Relaxed structures: Fm-3m DyH2(110) on Pm-3m RuAl(110)

2 cells of DyH2(110) on 3 of RuAl(110), with [001] along [1-11]; the film is strained by −0.2% and −0.2% in the plane and +0.2% along its normal. The learned potential PET-MAD placed the film on the substrate, for up to three pairs of terminations. DFT then relaxed up to 6 Å on each side of the interface, with the rest of the substrate held and the rest of the film rigid, and the same atoms of each slab alone.

The interface (18 Al, 14 Dy, 28 H and 18 Ru atoms), relaxed in r2SCAN+rVV10:
78
Lattice="2.9786 4.2124 0 -5.9573 4.2124 0 0 0 38.4" pbc="T T F"
Ru -2.975 2.103 7.185
Ru 0.003 2.103 7.185
Al -4.465 4.21 7.219
Al -1.486 4.21 7.219
Al 1.493 4.21 7.219
Ru -2.975 6.316 7.185
Al -1.487 2.102 9.257
Ru -2.977 4.208 9.291
Ru 0.002 4.208 9.291
Al -4.466 6.315 9.257
Al -1.487 6.315 9.257
Ru -2.977 8.421 9.291
Ru -2.977 2.105 11.36
Ru 0.002 2.105 11.36
Al -4.467 4.211 11.376
Al -1.488 4.211 11.376
Al 1.491 4.211 11.376
Ru -2.977 6.317 11.36
Al -4.468 6.316 13.449
Al -1.507 2.077 13.472
Ru -2.935 4.22 13.489
Ru -0.042 4.201 13.49
Al -1.469 6.343 13.472
Ru -2.978 8.422 13.49
Al -4.386 4.2 15.543
Al 1.409 4.218 15.545
Ru 0.007 2.106 15.559
Ru -2.986 6.313 15.557
Ru 0.001 6.316 15.61
Al -1.488 4.21 15.701
Ru -5.953 4.211 17.471
Al -1.415 2.2 17.6
Al -1.565 6.22 17.592
Al -4.467 6.319 17.642
Ru -3.124 4.145 17.989
Ru 0.143 4.276 17.985
H 0.511 4.123 19.742
H -3.508 4.287 19.742
Dy 2.958 4.206 19.957
Dy -0.016 6.309 20.125
H -0.893 1.884 20.404
H -2.113 6.538 20.419
H 2.16 3.162 21.846
H -5.175 5.243 21.844
Dy -0.036 3.114 21.882
H -2.266 3.19 21.919
H -0.749 5.215 21.918
Dy -2.978 5.293 21.881
H -0.762 2.097 23.704
H -3.74 4.203 23.704
H 0.725 4.203 23.705
Dy 2.96 4.204 23.709
H -2.253 6.311 23.703
Dy -0.017 6.309 23.735
H 0.726 1.044 25.543
H -2.252 3.15 25.543
Dy -0.018 3.15 25.543
H 2.215 3.15 25.543
Dy -2.997 5.256 25.543
H -0.763 5.256 25.543
H -0.749 2.116 27.384
H -3.727 4.222 27.384
H 0.717 4.187 27.384
Dy 2.962 4.201 27.368
H -2.262 6.293 27.384
Dy -0.016 6.307 27.368
H 0.74 1.049 29.216
H 2.216 3.14 29.218
H -2.239 3.155 29.216
H -0.763 5.246 29.218
Dy -0.01 3.146 29.27
Dy -2.989 5.252 29.27
Dy -0.007 6.304 30.881
Dy -2.986 8.411 30.881
H -0.786 2.047 31.193
H -3.765 4.154 31.193
H 0.772 4.244 31.197
H -2.207 6.35 31.197

The strained slab of Fm-3m DyH2(110) alone (14 Dy and 28 H atoms), relaxed in r2SCAN+rVV10:
42
Lattice="2.9786 4.2124 0 -5.9573 4.2124 0 0 0 25.6" pbc="T T F"
H -0.79 2.061 7.243
H -3.769 4.167 7.243
H 0.744 4.23 7.243
H -2.235 6.337 7.243
Dy 2.955 4.199 7.517
Dy -0.023 6.305 7.517
Dy -0.024 3.146 9.123
Dy -3.003 5.253 9.123
H 0.739 1.066 9.154
H 2.192 3.12 9.154
H -2.24 3.172 9.154
H -0.787 5.227 9.154
H -0.757 2.113 10.985
H -3.735 4.219 10.985
H 0.706 4.182 10.985
Dy 2.953 4.2 10.971
H -2.273 6.288 10.985
Dy -0.025 6.307 10.971
H 0.718 1.042 12.802
H -2.261 3.148 12.802
Dy -0.027 3.148 12.802
H 2.207 3.148 12.802
Dy -3.006 5.254 12.802
H -0.772 5.254 12.802
H -0.757 2.114 14.644
H -3.736 4.22 14.644
H 0.708 4.185 14.643
Dy 2.954 4.199 14.627
H -2.27 6.291 14.643
Dy -0.025 6.305 14.627
H 0.731 1.047 16.475
Dy -0.019 3.144 16.529
H 2.208 3.138 16.477
H -2.247 3.154 16.475
Dy -2.998 5.25 16.529
H -0.771 5.244 16.477
Dy 2.963 4.196 18.14
Dy -0.016 6.302 18.14
H -0.795 2.046 18.452
H -3.774 4.152 18.452
H 0.763 4.242 18.456
H -2.215 6.348 18.456
